Relaxed structures from a DFT study of an ordered alloy with B on 1 of 8 Ga sites in GaAs (F-43m); neutral Ga7BAs8 cell of symmetry F-43m, in tension along [111]

They can include metastable forms, forms that only their symmetry keeps from distorting, and reference structures, such as a clean host or a free molecule. Many lattices were held, and may come from another functional.

The crystal with its guest (Ga7BAs8), relaxed in r2SCAN with its tensile strain held at 1% and its other strains free:
{"group": "R3m", "cell": {"a": 7.86, "c": 19.476}, "sites": [["As", "3a", 0, 0, 0.1145], ["As", "3a", 0, 0, 0.6247], ["As", "9b", 0, 0.5, 0.1248], ["As", "9b", 0.027, 0.5135, 0.6282], ["B", "3a", 0, 0, 0.9998], ["Ga", "3a", 0, 0, 0.5003], ["Ga", "9b", 0.1667, 0.3334, 0.3337], ["Ga", "9b", 0.1668, 0.3336, 0.8336]]}

The crystal with its guest (Ga7BAs8), relaxed in r2SCAN with its tensile strain held at 2.5% and its other strains free:
{"group": "R3m", "cell": {"a": 7.842, "c": 19.766}, "sites": [["As", "3a", 0, 0, 0.1141], ["As", "3a", 0, 0, 0.6243], ["As", "9b", 0.0267, 0.5133, 0.628], ["As", "9b", 0.1667, 0.3333, 0.4579], ["B", "3a", 0, 0, 0.9993], ["Ga", "3a", 0, 0, 0.5007], ["Ga", "9b", 0.1669, 0.3337, 0.3342], ["Ga", "9b", 0.1669, 0.3339, 0.8338]]}

The crystal with its guest (Ga7BAs8), relaxed in r2SCAN with its tensile strain held at 5% and its other strains free:
{"group": "R3m", "cell": {"a": 7.813, "c": 20.248}, "sites": [["As", "3a", 0, 0, 0.114], ["As", "3a", 0, 0, 0.6238], ["As", "9b", 0, 0.5, 0.1242], ["As", "9b", 0.0264, 0.5132, 0.6277], ["B", "3a", 0, 0, 0.9983], ["Ga", "3a", 0, 0, 0.5013], ["Ga", "9b", 0.1671, 0.3342, 0.3349], ["Ga", "9b", 0.1671, 0.3343, 0.8341]]}

The crystal with its guest (Ga7BAs8), relaxed in r2SCAN with its tensile strain held at 7.5% and its other strains free:
{"group": "R3m", "cell": {"a": 7.796, "c": 20.73}, "sites": [["As", "3a", 0, 0, 0.1144], ["As", "3a", 0, 0, 0.6235], ["As", "9b", 0.0262, 0.5131, 0.6276], ["As", "9b", 0.1667, 0.3334, 0.4574], ["B", "3a", 0, 0, 0.9963], ["Ga", "3a", 0, 0, 0.5016], ["Ga", "9b", 0.1674, 0.3348, 0.3356], ["Ga", "9b", 0.1675, 0.335, 0.8341]]}

The crystal with its guest (Ga7BAs8), relaxed in r2SCAN with its tensile strain held at 10% and its other strains free:
{"group": "R3m", "cell": {"a": 7.78, "c": 21.212}, "sites": [["As", "3a", 0, 0, 0.378], ["As", "3a", 0, 0, 0.8778], ["As", "9b", 0.0028, 0.5014, 0.8755], ["As", "9b", 0.1794, 0.3588, 0.7061], ["B", "3a", 0, 0, 0.0161], ["Ga", "3a", 0, 0, 0.5004], ["Ga", "9b", 0.0037, 0.5019, 0.4974], ["Ga", "9b", 0.0058, 0.5029, 0.9968]]}

The crystal with its guest (Ga7BAs8), relaxed in r2SCAN with its tensile strain held at 8.75% and its other strains free:
{"group": "R3m", "cell": {"a": 7.784, "c": 20.971}, "sites": [["As", "3a", 0, 0, 0.1169], ["As", "3a", 0, 0, 0.6229], ["As", "9b", 0.0259, 0.513, 0.6275], ["As", "9b", 0.1672, 0.3344, 0.4575], ["B", "3a", 0, 0, 0.9921], ["Ga", "3a", 0, 0, 0.501], ["Ga", "9b", 0.168, 0.336, 0.8347], ["Ga", "9b", 0.168, 0.3361, 0.336]]}

The crystal with its guest (Ga7BAs8), relaxed in PBEsol with its tensile strain held at 1% and its other strains free:
{"group": "R3m", "cell": {"a": 7.842, "c": 19.434}, "sites": [["As", "3a", 0, 0, 0.3753], ["As", "3a", 0, 0, 0.8863], ["As", "9b", 0, 0.5, 0.8752], ["As", "9b", 0.181, 0.362, 0.7049], ["B", "3a", 0, 0, 0.0002], ["Ga", "3a", 0, 0, 0.4997], ["Ga", "9b", 0.0007, 0.5004, 0.4997], ["Ga", "9b", 0.1669, 0.3337, 0.3331]]}

The crystal with its guest (Ga7BAs8), relaxed in PBEsol with its tensile strain held at 2.5% and its other strains free:
{"group": "R3m", "cell": {"a": 7.821, "c": 19.723}, "sites": [["As", "3a", 0, 0, 0.1132], ["As", "3a", 0, 0, 0.6243], ["As", "9b", 0.0284, 0.5142, 0.6282], ["As", "9b", 0.1667, 0.3334, 0.4578], ["B", "3a", 0, 0, 0.9994], ["Ga", "3a", 0, 0, 0.5008], ["Ga", "9b", 0.0001, 0.5001, 0.0008], ["Ga", "9b", 0.1672, 0.3344, 0.8339]]}

The crystal with its guest (Ga7BAs8), relaxed in PBEsol with its tensile strain held at 5% and its other strains free:
{"group": "R3m", "cell": {"a": 7.793, "c": 20.204}, "sites": [["As", "3a", 0, 0, 0.1128], ["As", "3a", 0, 0, 0.6237], ["As", "9b", 0.028, 0.514, 0.6279], ["As", "9b", 0.1667, 0.3335, 0.4575], ["B", "3a", 0, 0, 0.9986], ["Ga", "3a", 0, 0, 0.5013], ["Ga", "9b", 0.1669, 0.3337, 0.335], ["Ga", "9b", 0.1675, 0.335, 0.8342]]}

The crystal with its guest (Ga7BAs8), relaxed in PBEsol with its tensile strain held at 7.5% and its other strains free:
{"group": "R3m", "cell": {"a": 7.772, "c": 20.685}, "sites": [["As", "3a", 0, 0, 0.3767], ["As", "3a", 0, 0, 0.8873], ["As", "9b", 0.0003, 0.5002, 0.876], ["As", "9b", 0.1805, 0.361, 0.7056], ["B", "3a", 0, 0, 0.0028], ["Ga", "3a", 0, 0, 0.4983], ["Ga", "9b", 0.0009, 0.5005, 0.9976], ["Ga", "9b", 0.0024, 0.5012, 0.4991]]}

The crystal with its guest (Ga7BAs8), relaxed in PBEsol with its tensile strain held at 8.75% and its other strains free:
{"group": "R3m", "cell": {"a": 7.76, "c": 20.925}, "sites": [["As", "3a", 0, 0, 0.377], ["As", "3a", 0, 0, 0.8863], ["As", "9b", 0.0007, 0.5003, 0.8761], ["As", "9b", 0.1804, 0.3609, 0.7056], ["B", "3a", 0, 0, 0.0047], ["Ga", "3a", 0, 0, 0.4984], ["Ga", "9b", 0.0015, 0.5008, 0.9974], ["Ga", "9b", 0.0029, 0.5014, 0.4988]]}

The crystal with its guest (Ga7BAs8), relaxed in PBEsol with its tensile strain held at 12.5% and its other strains free:
{"group": "R3m", "cell": {"a": 7.743, "c": 21.647}, "sites": [["As", "3a", 0, 0, 0.1251], ["As", "3a", 0, 0, 0.6208], ["As", "9b", 0.0263, 0.5131, 0.627], ["As", "9b", 0.169, 0.338, 0.4576], ["B", "3a", 0, 0, 0.9793], ["Ga", "3a", 0, 0, 0.4986], ["Ga", "9b", 0.1688, 0.3375, 0.8373], ["Ga", "9b", 0.1706, 0.3411, 0.3368]]}

The crystal with its guest (Ga7BAs8), relaxed in PBEsol with its tensile strain held at 11.25% and its other strains free:
{"group": "R3m", "cell": {"a": 7.748, "c": 21.406}, "sites": [["As", "3a", 0, 0, 0.1219], ["As", "3a", 0, 0, 0.6213], ["As", "9b", 0.0265, 0.5132, 0.6272], ["As", "9b", 0.1685, 0.337, 0.4576], ["B", "3a", 0, 0, 0.9836], ["Ga", "3a", 0, 0, 0.4994], ["Ga", "9b", 0.1688, 0.3376, 0.8365], ["Ga", "9b", 0.1697, 0.3395, 0.3367]]}

The crystal with its guest (Ga7BAs8), relaxed in PBEsol with its tensile strain held at 10.63% and its other strains free:
{"group": "R3m", "cell": {"a": 7.748, "c": 21.287}, "sites": [["As", "3a", 0, 0, 0.378], ["As", "3a", 0, 0, 0.882], ["As", "9b", 0.0024, 0.5012, 0.8759], ["As", "9b", 0.1801, 0.3602, 0.7059], ["B", "3a", 0, 0, 0.0111], ["Ga", "3a", 0, 0, 0.4995], ["Ga", "9b", 0.004, 0.502, 0.4978], ["Ga", "9b", 0.0042, 0.5021, 0.9969]]}

The crystal with its guest (Ga7BAs8), relaxed in PBEsol with its tensile strain held at 10% and its other strains free:
{"group": "R3m", "cell": {"a": 7.752, "c": 21.166}, "sites": [["As", "3a", 0, 0, 0.3775], ["As", "3a", 0, 0, 0.8843], ["As", "9b", 0.0015, 0.5007, 0.876], ["As", "9b", 0.1803, 0.3605, 0.7057], ["B", "3a", 0, 0, 0.0077], ["Ga", "3a", 0, 0, 0.4988], ["Ga", "9b", 0.0028, 0.5014, 0.9971], ["Ga", "9b", 0.0035, 0.5018, 0.4984]]}

The crystal with its guest (Ga7BAs8), relaxed in RPBE with its tensile strain held at 1% and its other strains free:
{"group": "R3m", "cell": {"a": 8.035, "c": 19.91}, "sites": [["As", "3a", 0, 0, 0.3753], ["As", "3a", 0, 0, 0.8863], ["As", "9b", 0.1668, 0.3335, 0.2085], ["As", "9b", 0.1813, 0.3625, 0.7048], ["B", "3a", 0, 0, 0.0002], ["Ga", "3a", 0, 0, 0.4997], ["Ga", "9b", 0.0003, 0.5001, 0.9996], ["Ga", "9b", 0.1667, 0.3334, 0.8332]]}

The crystal with its guest (Ga7BAs8), relaxed in RPBE with its tensile strain held at 2.5% and its other strains free:
{"group": "R3m", "cell": {"a": 8.018, "c": 20.206}, "sites": [["As", "3a", 0, 0, 0.3757], ["As", "3a", 0, 0, 0.8866], ["As", "9b", 0.1667, 0.3335, 0.2088], ["As", "9b", 0.1812, 0.3624, 0.705], ["B", "3a", 0, 0, 0.0006], ["Ga", "3a", 0, 0, 0.4993], ["Ga", "9b", 0.0002, 0.5001, 0.4997], ["Ga", "9b", 0.0006, 0.5003, 0.9991]]}

The crystal with its guest (Ga7BAs8), relaxed in RPBE with its tensile strain held at 5% and its other strains free:
{"group": "R3m", "cell": {"a": 7.994, "c": 20.699}, "sites": [["As", "3a", 0, 0, 0.3761], ["As", "3a", 0, 0, 0.8867], ["As", "9b", 0.1667, 0.3335, 0.209], ["As", "9b", 0.1812, 0.3624, 0.7052], ["B", "3a", 0, 0, 0.0017], ["Ga", "3a", 0, 0, 0.4989], ["Ga", "9b", 0.0006, 0.5003, 0.4996], ["Ga", "9b", 0.001, 0.5005, 0.9984]]}

The crystal with its guest (Ga7BAs8), relaxed in RPBE with its tensile strain held at 7.5% and its other strains free:
{"group": "R3m", "cell": {"a": 7.975, "c": 21.191}, "sites": [["As", "3a", 0, 0, 0.3765], ["As", "3a", 0, 0, 0.8854], ["As", "9b", 0.0003, 0.5001, 0.8757], ["As", "9b", 0.1812, 0.3623, 0.7051], ["B", "3a", 0, 0, 0.0045], ["Ga", "3a", 0, 0, 0.4989], ["Ga", "9b", 0.0016, 0.5008, 0.4995], ["Ga", "9b", 0.0019, 0.501, 0.9978]]}

The crystal with its guest (Ga7BAs8), relaxed in RPBE with its tensile strain held at 10% and its other strains free:
{"group": "R3m", "cell": {"a": 7.96, "c": 21.684}, "sites": [["As", "3a", 0, 0, 0.3787], ["As", "3a", 0, 0, 0.8745], ["As", "9b", 0.0042, 0.5021, 0.8753], ["As", "9b", 0.1812, 0.3623, 0.7059], ["B", "3a", 0, 0, 0.0206], ["Ga", "3a", 0, 0, 0.5019], ["Ga", "9b", 0.004, 0.502, 0.4967], ["Ga", "9b", 0.0081, 0.504, 0.9969]]}

The crystal with its guest (Ga7BAs8), relaxed in RPBE with its tensile strain held at 6.25% and its other strains free:
{"group": "R3m", "cell": {"a": 7.983, "c": 20.945}, "sites": [["As", "3a", 0, 0, 0.3764], ["As", "3a", 0, 0, 0.886], ["As", "9b", 0.0001, 0.5001, 0.8758], ["As", "9b", 0.1812, 0.3623, 0.7052], ["B", "3a", 0, 0, 0.0031], ["Ga", "3a", 0, 0, 0.4988], ["Ga", "9b", 0.0011, 0.5006, 0.4995], ["Ga", "9b", 0.0015, 0.5008, 0.9981]]}

The crystal with its guest (Ga7BAs8), relaxed in RPBE with its tensile strain held at 8.75% and its other strains free:
{"group": "R3m", "cell": {"a": 7.965, "c": 21.438}, "sites": [["As", "3a", 0, 0, 0.1211], ["As", "3a", 0, 0, 0.6221], ["As", "9b", 0.0287, 0.5144, 0.6275], ["As", "9b", 0.1681, 0.3361, 0.4579], ["B", "3a", 0, 0, 0.9855], ["Ga", "3a", 0, 0, 0.4994], ["Ga", "9b", 0.1685, 0.337, 0.8356], ["Ga", "9b", 0.1695, 0.3389, 0.3362]]}

The crystal with its guest (Ga7BAs8), relaxed in RPBE with its tensile strain held at 8.12% and its other strains free:
{"group": "R3m", "cell": {"a": 7.968, "c": 21.314}, "sites": [["As", "3a", 0, 0, 0.377], ["As", "3a", 0, 0, 0.8833], ["As", "9b", 0.0012, 0.5006, 0.8757], ["As", "9b", 0.1811, 0.3622, 0.7054], ["B", "3a", 0, 0, 0.0078], ["Ga", "3a", 0, 0, 0.4994], ["Ga", "9b", 0.0024, 0.5012, 0.4989], ["Ga", "9b", 0.0032, 0.5016, 0.9976]]}

The crystal with its guest (Ga7BAs8), relaxed in RPBE with its tensile strain held at 8.43% and its other strains free:
{"group": "R3m", "cell": {"a": 7.967, "c": 21.375}, "sites": [["As", "3a", 0, 0, 0.3773], ["As", "3a", 0, 0, 0.8818], ["As", "9b", 0.0018, 0.5009, 0.8756], ["As", "9b", 0.1811, 0.3622, 0.7055], ["B", "3a", 0, 0, 0.0101], ["Ga", "3a", 0, 0, 0.4998], ["Ga", "9b", 0.0029, 0.5014, 0.4985], ["Ga", "9b", 0.0039, 0.502, 0.9974]]}
